Relaxed crystal structures

Mg3ZnO4 (Cm), relaxed in r2SCAN+rVV10:
{"group": "Cm", "cell": {"a": 11.617, "b": 3.27, "c": 5.646, "beta": 119.06}, "sites": [["Mg", "2a", 0, 0, 0], ["Mg", "2a", 0.2488, 0, 0.9151], ["Mg", "2a", 0.4978, 0, 0.5028], ["Zn", "2a", 0.7459, 0, 0.4171], ["O", "2a", 0.055, 0, 0.7227], ["O", "2a", 0.3027, 0, 0.3041], ["O", "2a", 0.5496, 0, 0.2193], ["O", "2a", 0.8049, 0, 0.8082]]}

Ag2ZnSiO4 (Pc), relaxed in r2SCAN+rVV10:
{"group": "Pc", "cell": {"a": 5.461, "b": 5.394, "c": 8.753, "beta": 127.47}, "sites": [["Ag", "2a", 0, 0.1986, 0], ["Ag", "2a", 0.2095, 0.2957, 0.7268], ["Zn", "2a", 0.4719, 0.1895, 0.4871], ["Si", "2a", 0.7261, 0.3146, 0.2394], ["O", "2a", 0.0574, 0.2912, 0.2781], ["O", "2a", 0.4655, 0.1593, 0.0443], ["O", "2a", 0.6201, 0.3949, 0.7095], ["O", "2a", 0.7579, 0.2058, 0.425]]}

Na2ZnGeO4 (Pc), relaxed in r2SCAN+rVV10:
{"group": "Pc", "cell": {"a": 5.276, "b": 5.533, "c": 8.889, "beta": 126.35}, "sites": [["Na", "2a", 0, 0.1812, 0], ["Na", "2a", 0.2521, 0.3159, 0.755], ["Zn", "2a", 0.5159, 0.1865, 0.5052], ["Ge", "2a", 0.7684, 0.3163, 0.2526], ["O", "2a", 0.1246, 0.2942, 0.2776], ["O", "2a", 0.4786, 0.156, 0.0496], ["O", "2a", 0.6589, 0.3769, 0.7273], ["O", "2a", 0.8357, 0.2061, 0.4585]]}

ZnO (F-43m), relaxed in r2SCAN+rVV10:
{"group": "F-43m", "cell": {"a": 4.539}, "sites": [["Zn", "4a", 0, 0, 0], ["O", "4c", 0.25, 0.25, 0.25]]}

ZnTe (F-43m), relaxed in PBEsol:
{"group": "F-43m", "cell": {"a": 6.068}, "sites": [["Zn", "4a", 0, 0, 0], ["Te", "4c", 0.25, 0.25, 0.25]]}
